Relaxed crystal structures

PtO (P42/mmc), relaxed in HSE06:
{"group": "P4_2/mmc", "cell": {"a": 3.122, "c": 5.225}, "sites": [["Pt", "2c", 0, 0.5, 0], ["O", "2e", 0, 0, 0.25]]}

PtO2 (Pnnm), relaxed in HSE06:
{"group": "Pnnm", "cell": {"a": 4.481, "b": 4.53, "c": 3.121}, "sites": [["Pt", "2a", 0, 0, 0], ["O", "4g", 0.2708, 0.347, 0]]}

PtO2 (P-3m1), relaxed in HSE06:
{"group": "P-3m1", "cell": {"a": 3.095, "c": 5.089}, "sites": [["Pt", "1a", 0, 0, 0], ["O", "2d", "1/3", "2/3", 0.182]]}

Ba2PtO (I4/mcm), relaxed in HSE06:
{"group": "I4/mcm", "cell": {"a": 7.928, "c": 6.561}, "sites": [["Ba", "8h", 0.168, 0.668, 0], ["Pt", "4a", 0, 0, 0.25], ["O", "4b", 0, 0.5, 0.25]]}

PtThO (P4/nmm), relaxed in HSE06:
{"group": "P4/nmm", "origin": 2, "cell": {"a": 3.861, "c": 7.27}, "sites": [["O", "2a", 0.75, 0.25, 0], ["Th", "2c", 0.25, 0.25, 0.1897], ["Pt", "2c", 0.25, 0.25, 0.6003]]}

Cs2PtO (P-3m1), relaxed in HSE06:
{"group": "P-3m1", "cell": {"a": 5.57, "c": 4.104}, "sites": [["Pt", "1a", 0, 0, 0], ["O", "1b", 0, 0, 0.5], ["Cs", "2d", "1/3", "2/3", 0.314]]}

Rb2PtO (P4/mmm), relaxed in HSE06:
{"group": "P4/mmm", "cell": {"a": 5.624, "c": 4.062}, "sites": [["Rb", "2e", 0, 0.5, 0.5], ["Pt", "1a", 0, 0, 0], ["O", "1b", 0, 0, 0.5]]}

K2PtO (P4/mmm), relaxed in HSE06:
{"group": "P4/mmm", "cell": {"a": 5.348, "c": 8.884}, "sites": [["Pt", "1a", 0, 0, 0], ["Pt", "1d", 0.5, 0.5, 0.5], ["O", "2g", 0, 0, 0.2056], ["K", "4i", 0, 0.5, 0.2868]]}
